Relaxed structures from a DFT study of Al at the coincidence interface of Rh(111) with Al-terminated α-Al2O3(0001)

They can include metastable forms and reference structures, such as a clean host or a free molecule. Learned potentials proposed many of the starting structures, and made any amorphous part.

A slab (Al33O48Rh84), relaxed in r2SCAN with the first 28 atoms held:
165
Lattice="8.0621 4.6547 0 -8.0621 4.6547 0 0 0 35.74" pbc="T T F"
O 1.308 0.843 13.251
O 2.65 3.039 13.251
O 0.077 3.103 13.251
O -2.723 3.17 13.251
O 5.34 3.17 13.251
O -3.954 5.43 13.251
O -1.381 5.367 13.251
O 4.108 5.43 13.251
O 6.681 5.367 13.251
O 1.308 5.497 13.251
O 2.65 7.694 13.251
O 0.077 7.757 13.251
Al -1.342 2.328 13.843
Al -5.373 4.655 13.843
Al 2.689 4.655 13.843
Al -1.342 6.983 13.843
Rh 0.012 1.548 16.164
Rh 2.687 1.564 16.164
Rh -4.019 3.876 16.164
Rh -1.344 3.891 16.164
Rh 1.336 3.872 16.164
Rh 4.043 3.876 16.164
Rh 6.718 3.891 16.164
Rh -2.695 6.199 16.164
Rh 0.012 6.203 16.164
Rh 2.687 6.219 16.164
Rh 5.367 6.199 16.164
Rh 1.336 8.527 16.164
Al 1.359 2.295 5.514
Al 0 4.652 6.17
Al 4.051 6.953 6.369
O 0.128 1.621 6.73
O 2.575 1.575 6.681
O 1.376 3.735 6.731
O -1.388 3.836 6.676
O 6.618 3.833 6.701
O -3.971 3.944 6.67
O 4.026 3.921 6.724
O -2.615 6.071 6.69
O 5.474 6.122 6.654
O 0.089 6.247 6.671
O 2.599 6.16 6.652
O 1.393 8.456 6.737
Al -3.968 6.946 7.268
Al -0.035 9.244 7.285
Al -1.317 6.92 7.516
Al -1.348 2.336 7.603
Al -5.351 4.594 7.569
Al 2.708 4.672 7.622
Al -2.626 4.627 7.813
Al 5.353 4.636 7.76
Al 1.384 6.95 7.823
Al 1.311 2.336 8.137
O -1.234 0.782 8.709
O -4.122 5.488 8.717
O 2.738 3.147 8.846
O -2.703 7.652 8.785
O -0.072 7.774 8.779
O -2.567 3.038 8.857
O -0.111 3.047 8.93
O -5.343 3.22 8.878
O -6.689 5.334 8.857
O 1.465 5.358 8.853
O 3.967 5.378 8.864
O -1.318 5.548 8.873
Al -4.003 2.322 9.778
Al 0.019 4.687 9.796
Al -4.03 6.974 9.909
Al -0.029 9.286 9.91
Al -1.358 6.939 10.22
Al -1.338 2.392 10.291
Al -5.395 4.596 10.267
Al 2.708 4.696 10.268
O -3.992 3.785 11.048
O 6.772 3.916 11.041
O 5.299 6.238 11.048
O -0.004 1.439 11.074
O 4.038 3.769 11.085
O 1.262 3.916 11.055
O -1.251 3.982 11.089
O 0.033 6.119 11.05
O -5.306 6.24 11.051
O -2.795 6.24 11.072
O 2.787 6.295 11.075
O 1.226 8.564 11.088
Al 1.344 2.332 12.143
Al -2.684 4.656 12.148
Al 5.373 4.655 12.138
Al 1.345 6.977 12.146
Al -4.029 2.33 12.383
Al 4.034 2.328 12.425
Al -8.061 4.654 12.428
Al 0.002 4.659 12.387
Rh -1.343 0.787 18.33
Rh -5.374 3.114 18.33
Rh -2.679 3.095 18.33
Rh -0.012 3.098 18.33
Rh 2.688 3.115 18.33
Rh -6.71 5.422 18.33
Rh -4.043 5.425 18.33
Rh -1.343 5.442 18.33
Rh 1.353 5.423 18.33
Rh 4.019 5.425 18.33
Rh -2.679 7.75 18.33
Rh -0.012 7.752 18.33
Rh -1.345 2.326 20.52
Rh 1.342 2.326 20.5
Rh 4.029 2.326 20.501
Rh -5.376 4.653 20.52
Rh -2.689 4.653 20.5
Rh -0.002 4.653 20.501
Rh 2.686 4.653 20.52
Rh 5.373 4.653 20.5
Rh 8.06 4.653 20.501
Rh -1.345 6.981 20.52
Rh 1.342 6.981 20.5
Rh 4.029 6.98 20.501
Rh -0.001 1.55 22.71
Rh 2.686 1.551 22.71
Rh -4.032 3.877 22.71
Rh -1.345 3.878 22.71
Rh 1.342 3.877 22.711
Rh 4.03 3.877 22.71
Rh 6.717 3.878 22.71
Rh -2.689 6.204 22.711
Rh -0.001 6.205 22.71
Rh 2.686 6.205 22.71
Rh 5.373 6.204 22.711
Rh 1.341 8.532 22.711
Rh 1.343 0.774 24.915
Rh -2.688 3.102 24.915
Rh -0.002 3.102 24.915
Rh 2.686 3.102 24.915
Rh 5.374 3.102 24.915
Rh -4.033 5.429 24.915
Rh -1.345 5.429 24.915
Rh 1.343 5.429 24.915
Rh 4.029 5.429 24.915
Rh 6.717 5.429 24.915
Rh -0.002 7.756 24.915
Rh 2.686 7.757 24.915
Rh -1.346 2.325 27.096
Rh 1.341 2.325 27.09
Rh 4.029 2.325 27.091
Rh -5.377 4.653 27.096
Rh -2.69 4.653 27.09
Rh -0.002 4.653 27.091
Rh 2.685 4.653 27.096
Rh 5.373 4.653 27.09
Rh 8.06 4.653 27.091
Rh -1.346 6.98 27.096
Rh 1.341 6.98 27.09
Rh 4.029 6.98 27.091
Rh -0.004 1.548 29.244
Rh 2.683 1.549 29.244
Rh -4.035 3.876 29.244
Rh -1.348 3.876 29.244
Rh 1.34 3.876 29.244
Rh 4.027 3.876 29.244
Rh 6.714 3.876 29.244
Rh -2.691 6.203 29.244
Rh -0.004 6.203 29.244
Rh 2.683 6.203 29.244
Rh 5.371 6.203 29.244
Rh 1.34 8.531 29.244

A slab (Al33O48Rh84), relaxed in r2SCAN with the first 28 atoms held:
165
Lattice="8.0621 4.6547 0 -8.0621 4.6547 0 0 0 35.74" pbc="T T F"
O 1.308 0.843 13.251
O 2.65 3.039 13.251
O 0.077 3.103 13.251
O -2.723 3.17 13.251
O 5.34 3.17 13.251
O -3.954 5.43 13.251
O -1.381 5.367 13.251
O 4.108 5.43 13.251
O 6.681 5.367 13.251
O 1.308 5.497 13.251
O 2.65 7.694 13.251
O 0.077 7.757 13.251
Al -1.342 2.328 13.843
Al -5.373 4.655 13.843
Al 2.689 4.655 13.843
Al -1.342 6.983 13.843
Rh 0.012 1.548 16.164
Rh 2.687 1.564 16.164
Rh -4.019 3.876 16.164
Rh -1.344 3.891 16.164
Rh 1.336 3.872 16.164
Rh 4.043 3.876 16.164
Rh 6.718 3.891 16.164
Rh -2.695 6.199 16.164
Rh 0.012 6.203 16.164
Rh 2.687 6.219 16.164
Rh 5.367 6.199 16.164
Rh 1.336 8.527 16.164
Al 0.001 0.001 6.5
Al -4.03 2.328 6.5
Al 4.032 2.328 6.5
Al 0.001 4.655 6.5
O 2.576 1.532 6.708
O 0.04 1.66 6.708
O 1.419 3.793 6.708
O -1.455 3.859 6.708
O 6.607 3.859 6.708
O -3.991 3.988 6.708
O 4.07 3.988 6.708
O -2.611 6.12 6.708
O 5.451 6.12 6.708
O 2.576 6.186 6.708
O 0.04 6.315 6.708
O 1.42 8.447 6.708
Al -1.342 2.328 7.624
Al -5.373 4.655 7.624
Al 2.689 4.655 7.624
Al -1.342 6.983 7.624
Al 1.345 2.328 7.877
Al -2.686 4.655 7.877
Al 5.376 4.655 7.877
Al 1.345 6.983 7.877
O -1.342 0.876 8.886
O -2.6 3.054 8.886
O -0.085 3.054 8.886
O -5.373 3.203 8.886
O 2.689 3.204 8.886
O -6.631 5.381 8.886
O -4.116 5.382 8.886
O 1.431 5.381 8.886
O 3.946 5.382 8.886
O -1.342 5.531 8.885
O -2.6 7.709 8.886
O -0.085 7.709 8.886
Al 0.001 0.001 9.774
Al -4.03 2.328 9.773
Al 4.032 2.328 9.774
Al 0.001 4.655 9.773
Al -1.342 2.328 10.22
Al -5.373 4.655 10.22
Al 2.689 4.655 10.22
Al -1.342 6.983 10.22
O 0.011 1.448 11.091
O 2.774 1.613 11.091
O -4.02 3.776 11.091
O 4.042 3.776 11.091
O -1.257 3.94 11.091
O 1.25 3.924 11.091
O 6.805 3.94 11.091
O 0.011 6.103 11.091
O -2.781 6.251 11.091
O 2.774 6.268 11.091
O 5.281 6.251 11.091
O 1.25 8.578 11.091
Al 1.345 2.328 12.083
Al -2.686 4.655 12.083
Al 5.376 4.656 12.083
Al 1.345 6.983 12.083
Al 0.001 0.001 12.348
Al -4.03 2.328 12.348
Al 4.033 2.328 12.348
Al 0.001 4.655 12.348
Rh -1.343 0.789 18.323
Rh -5.373 3.116 18.325
Rh -2.677 3.095 18.323
Rh -0.012 3.097 18.323
Rh 2.687 3.116 18.325
Rh -6.708 5.423 18.325
Rh -4.043 5.424 18.325
Rh -1.343 5.443 18.325
Rh 1.353 5.422 18.325
Rh 4.019 5.425 18.324
Rh -2.677 7.75 18.325
Rh -0.013 7.753 18.325
Rh -1.345 2.326 20.512
Rh 1.343 2.326 20.497
Rh 4.029 2.326 20.495
Rh -5.376 4.654 20.513
Rh -2.689 4.654 20.497
Rh -0.002 4.654 20.498
Rh 2.686 4.654 20.513
Rh 5.373 4.654 20.497
Rh 8.061 4.653 20.498
Rh -1.345 6.981 20.513
Rh 1.342 6.981 20.495
Rh 4.029 6.98 20.498
Rh 2.685 1.55 22.707
Rh -0.003 1.551 22.704
Rh -4.029 3.875 22.706
Rh -1.345 3.876 22.704
Rh 1.338 3.875 22.706
Rh 4.029 3.878 22.707
Rh 6.717 3.882 22.706
Rh -2.688 6.205 22.708
Rh -0.003 6.205 22.707
Rh 2.686 6.204 22.707
Rh 5.374 6.205 22.705
Rh 1.342 8.533 22.708
Rh 1.34 0.775 24.914
Rh -2.692 3.103 24.911
Rh 0 3.103 24.911
Rh 2.691 3.105 24.905
Rh -4.04 5.433 24.905
Rh -1.346 5.428 24.914
Rh 1.347 5.433 24.905
Rh 4.029 5.429 24.914
Rh 6.716 5.426 24.911
Rh -2.69 7.749 24.905
Rh -0.002 7.749 24.905
Rh 2.678 7.76 24.905
Rh -4.028 2.33 27.085
Rh -1.347 2.325 27.109
Rh 1.333 2.33 27.085
Rh 4.027 2.325 27.088
Rh -2.692 4.644 27.085
Rh -0.002 4.644 27.085
Rh -5.377 4.652 27.097
Rh 2.682 4.652 27.096
Rh 5.379 4.656 27.084
Rh 8.051 4.656 27.085
Rh -1.347 6.981 27.097
Rh 1.34 6.979 27.088
Rh -4.043 3.88 29.244
Rh 1.346 3.88 29.244
Rh 4.023 3.862 29.243
Rh -5.367 6.208 29.242
Rh -2.704 6.211 29.243
Rh 0.006 6.212 29.242
Rh 2.669 6.207 29.243
Rh -1.349 8.522 29.244
Rh 1.34 8.516 29.243
Rh 0.071 1.504 29.277
Rh -1.349 3.964 29.277
Rh 5.292 6.158 29.277
Al -1.352 2.323 31.021

A slab (Al33O48Rh84), relaxed in r2SCAN with the first 28 atoms held:
165
Lattice="8.0621 4.6547 0 -8.0621 4.6547 0 0 0 35.74" pbc="T T F"
O 1.308 0.843 13.251
O 2.65 3.039 13.251
O 0.077 3.103 13.251
O -2.723 3.17 13.251
O 5.34 3.17 13.251
O -3.954 5.43 13.251
O -1.381 5.367 13.251
O 4.108 5.43 13.251
O 6.681 5.367 13.251
O 1.308 5.497 13.251
O 2.65 7.694 13.251
O 0.077 7.757 13.251
Al -1.342 2.328 13.843
Al -5.373 4.655 13.843
Al 2.689 4.655 13.843
Al -1.342 6.983 13.843
Rh 0.012 1.548 16.164
Rh 2.687 1.564 16.164
Rh -4.019 3.876 16.164
Rh -1.344 3.891 16.164
Rh 1.336 3.872 16.164
Rh 4.043 3.876 16.164
Rh 6.718 3.891 16.164
Rh -2.695 6.199 16.164
Rh 0.012 6.203 16.164
Rh 2.687 6.219 16.164
Rh 5.367 6.199 16.164
Rh 1.336 8.527 16.164
Al 0.001 0.001 6.5
Al -4.03 2.328 6.5
Al 4.032 2.328 6.5
Al 0.001 4.655 6.5
O 2.576 1.531 6.708
O 0.04 1.661 6.708
O 1.42 3.793 6.708
O -1.455 3.859 6.708
O 6.607 3.859 6.708
O -3.991 3.988 6.708
O 4.071 3.988 6.708
O -2.611 6.12 6.708
O 5.451 6.12 6.708
O 2.576 6.186 6.708
O 0.04 6.315 6.708
O 1.42 8.447 6.708
Al -1.342 2.328 7.624
Al -5.373 4.655 7.624
Al 2.689 4.655 7.624
Al -1.342 6.983 7.624
Al 1.345 2.328 7.877
Al -2.686 4.655 7.877
Al 5.376 4.655 7.877
Al 1.345 6.983 7.877
O -1.342 0.876 8.885
O -2.6 3.054 8.885
O -0.085 3.055 8.885
O -5.373 3.203 8.885
O 2.689 3.204 8.885
O -6.631 5.381 8.885
O -4.116 5.382 8.885
O 1.431 5.381 8.885
O 3.946 5.382 8.885
O -1.342 5.531 8.885
O -2.6 7.708 8.885
O -0.085 7.709 8.885
Al 0.001 0.001 9.774
Al -4.03 2.328 9.773
Al 4.032 2.328 9.774
Al 0.001 4.655 9.773
Al -1.342 2.328 10.22
Al -5.373 4.655 10.22
Al 2.689 4.655 10.22
Al -1.342 6.983 10.22
O 0.011 1.448 11.091
O 2.774 1.613 11.091
O -4.02 3.776 11.091
O 4.042 3.776 11.091
O -1.257 3.94 11.091
O 1.25 3.923 11.091
O 6.805 3.94 11.091
O 0.011 6.103 11.091
O -2.781 6.251 11.091
O 2.774 6.268 11.091
O 5.281 6.251 11.091
O 1.25 8.578 11.091
Al 1.345 2.328 12.083
Al -2.686 4.655 12.083
Al 5.376 4.655 12.083
Al 1.345 6.983 12.083
Al 0.001 0.001 12.348
Al -4.03 2.328 12.348
Al 4.033 2.328 12.348
Al 0.001 4.655 12.348
Rh -1.343 0.788 18.324
Rh -5.375 3.116 18.324
Rh -2.678 3.095 18.326
Rh -0.013 3.096 18.324
Rh 2.687 3.115 18.324
Rh -6.709 5.422 18.322
Rh -4.045 5.424 18.324
Rh -1.344 5.442 18.326
Rh 1.353 5.422 18.326
Rh 4.018 5.424 18.326
Rh -2.678 7.749 18.326
Rh -0.013 7.752 18.324
Rh -1.346 2.325 20.513
Rh 1.341 2.326 20.497
Rh 4.028 2.325 20.496
Rh -5.377 4.653 20.515
Rh -2.69 4.652 20.496
Rh -0.002 4.653 20.497
Rh 2.685 4.653 20.514
Rh 5.372 4.652 20.496
Rh 8.06 4.653 20.498
Rh -1.347 6.98 20.514
Rh 1.341 6.981 20.495
Rh 4.029 6.98 20.497
Rh -0.001 1.548 22.706
Rh 2.682 1.548 22.706
Rh -4.033 3.876 22.706
Rh -1.345 3.875 22.707
Rh 1.34 3.877 22.707
Rh 4.026 3.875 22.706
Rh 6.714 3.876 22.706
Rh -2.693 6.202 22.707
Rh -0.003 6.206 22.706
Rh 2.684 6.206 22.707
Rh 5.373 6.202 22.707
Rh 1.34 8.533 22.707
Rh -2.699 3.104 24.904
Rh -0.007 3.1 24.91
Rh 2.686 3.101 24.91
Rh -6.722 5.427 24.924
Rh -4.034 5.429 24.91
Rh -1.348 5.428 24.912
Rh 1.34 5.418 24.904
Rh 4.026 5.426 24.912
Rh 6.713 5.429 24.91
Rh -2.683 7.758 24.903
Rh -0.004 7.752 24.91
Rh 2.682 7.753 24.91
Rh -1.355 2.327 27.073
Rh 1.338 2.317 27.098
Rh -0.002 4.646 27.092
Rh 2.679 4.646 27.098
Rh 5.375 4.65 27.092
Rh -5.385 4.653 27.103
Rh -2.698 4.65 27.092
Rh 8.062 4.654 27.098
Rh -4.031 6.981 27.068
Rh -1.346 6.983 27.098
Rh 1.338 6.971 27.067
Rh 4.023 6.983 27.092
Rh -1.355 3.877 29.236
Rh 4.028 3.878 29.237
Rh -2.688 6.202 29.237
Rh -0.008 6.196 29.237
Rh 2.682 6.196 29.236
Rh 5.363 6.202 29.236
Rh -0.049 1.57 29.293
Rh -4.029 3.868 29.252
Rh 1.337 3.884 29.252
Rh -5.34 6.224 29.292
Rh -1.36 8.523 29.252
Rh 1.337 8.481 29.293
Al 1.337 0.772 31.091

A slab (Al32O48Rh84), relaxed in r2SCAN with the first 28 atoms held:
164
Lattice="8.0621 4.6547 0 -8.0621 4.6547 0 0 0 35.74" pbc="T T F"
O 1.308 0.843 13.251
O 2.65 3.039 13.251
O 0.077 3.103 13.251
O -2.723 3.17 13.251
O 5.34 3.17 13.251
O -3.954 5.43 13.251
O -1.381 5.367 13.251
O 4.108 5.43 13.251
O 6.681 5.367 13.251
O 1.308 5.497 13.251
O 2.65 7.694 13.251
O 0.077 7.757 13.251
Al -1.342 2.328 13.843
Al -5.373 4.655 13.843
Al 2.689 4.655 13.843
Al -1.342 6.983 13.843
Rh 0.012 1.548 16.164
Rh 2.687 1.564 16.164
Rh -4.019 3.876 16.164
Rh -1.344 3.891 16.164
Rh 1.336 3.872 16.164
Rh 4.043 3.876 16.164
Rh 6.718 3.891 16.164
Rh -2.695 6.199 16.164
Rh 0.012 6.203 16.164
Rh 2.687 6.219 16.164
Rh 5.367 6.199 16.164
Rh 1.336 8.527 16.164
Al 0.001 0.001 6.5
Al -4.03 2.328 6.5
Al 4.032 2.328 6.501
Al 0.001 4.655 6.5
O 2.576 1.531 6.709
O 0.04 1.661 6.709
O 1.42 3.793 6.709
O -1.455 3.859 6.709
O 6.607 3.859 6.709
O -3.991 3.988 6.709
O 4.071 3.988 6.709
O -2.611 6.12 6.709
O 5.451 6.12 6.709
O 2.576 6.186 6.709
O 0.04 6.315 6.709
O 1.419 8.447 6.709
Al -1.342 2.328 7.624
Al -5.373 4.655 7.624
Al 2.689 4.655 7.624
Al -1.342 6.983 7.624
Al 1.345 2.328 7.878
Al -2.686 4.655 7.878
Al 5.376 4.655 7.878
Al 1.345 6.983 7.878
O -1.342 0.876 8.886
O -2.6 3.054 8.886
O -0.085 3.054 8.886
O -5.373 3.203 8.886
O 2.689 3.203 8.886
O -6.631 5.381 8.886
O -4.116 5.382 8.886
O 1.431 5.381 8.886
O 3.946 5.382 8.886
O -1.342 5.531 8.886
O -2.6 7.709 8.886
O -0.085 7.709 8.886
Al 0.001 0.001 9.774
Al -4.03 2.328 9.774
Al 4.032 2.328 9.774
Al 0.001 4.655 9.774
Al -1.342 2.328 10.221
Al -5.373 4.655 10.221
Al 2.689 4.655 10.221
Al -1.342 6.983 10.221
O 0.011 1.448 11.091
O 2.774 1.613 11.091
O -4.02 3.775 11.091
O 4.042 3.775 11.091
O -1.257 3.94 11.091
O 1.25 3.924 11.091
O 6.805 3.94 11.091
O 0.011 6.103 11.091
O -2.781 6.251 11.091
O 2.774 6.268 11.091
O 5.281 6.251 11.091
O 1.25 8.578 11.091
Al 1.345 2.328 12.083
Al -2.686 4.655 12.083
Al 5.376 4.656 12.083
Al 1.345 6.983 12.083
Al 0.001 0.001 12.348
Al -4.03 2.328 12.348
Al 4.033 2.328 12.348
Al 0.001 4.655 12.348
Rh -1.343 0.788 18.325
Rh -5.374 3.116 18.325
Rh -2.677 3.095 18.325
Rh -0.013 3.097 18.324
Rh 2.688 3.116 18.325
Rh -6.708 5.422 18.325
Rh -4.044 5.425 18.325
Rh -1.343 5.443 18.325
Rh 1.354 5.422 18.325
Rh 4.018 5.425 18.324
Rh -2.677 7.749 18.325
Rh -0.013 7.752 18.325
Rh -1.346 2.326 20.514
Rh 1.342 2.326 20.496
Rh 4.029 2.326 20.496
Rh -5.377 4.654 20.513
Rh -2.689 4.654 20.496
Rh -0.002 4.653 20.496
Rh 2.685 4.654 20.513
Rh 5.373 4.654 20.496
Rh 8.06 4.653 20.496
Rh -1.346 6.981 20.513
Rh 1.342 6.981 20.495
Rh 4.029 6.981 20.496
Rh -0.001 1.55 22.706
Rh 2.686 1.55 22.706
Rh -4.032 3.877 22.706
Rh -1.346 3.878 22.706
Rh 1.341 3.877 22.707
Rh 4.029 3.877 22.706
Rh 6.717 3.878 22.706
Rh -2.689 6.205 22.706
Rh -0.002 6.205 22.706
Rh 2.685 6.205 22.706
Rh 5.373 6.205 22.706
Rh 1.342 8.532 22.706
Rh -2.689 3.101 24.911
Rh -0.002 3.101 24.911
Rh 2.685 3.102 24.911
Rh 5.373 3.102 24.911
Rh -6.72 5.429 24.911
Rh -4.033 5.429 24.911
Rh -1.346 5.43 24.911
Rh 1.342 5.429 24.911
Rh 4.028 5.429 24.911
Rh 6.717 5.43 24.911
Rh -0.003 7.756 24.911
Rh 2.686 7.757 24.911
Rh -1.346 2.326 27.092
Rh 1.341 2.326 27.086
Rh 4.029 2.325 27.086
Rh -5.377 4.653 27.092
Rh -2.69 4.653 27.086
Rh -0.002 4.653 27.086
Rh 2.685 4.653 27.092
Rh 5.372 4.653 27.086
Rh 8.06 4.653 27.086
Rh -1.346 6.98 27.092
Rh 1.341 6.98 27.086
Rh 4.028 6.98 27.086
Rh -0.004 1.549 29.24
Rh 2.683 1.549 29.24
Rh -4.035 3.876 29.24
Rh -1.348 3.877 29.24
Rh 1.34 3.876 29.24
Rh 4.027 3.876 29.24
Rh 6.714 3.876 29.24
Rh -2.691 6.204 29.24
Rh -0.004 6.203 29.24
Rh 2.683 6.203 29.24
Rh 5.37 6.203 29.24
Rh 1.34 8.531 29.24
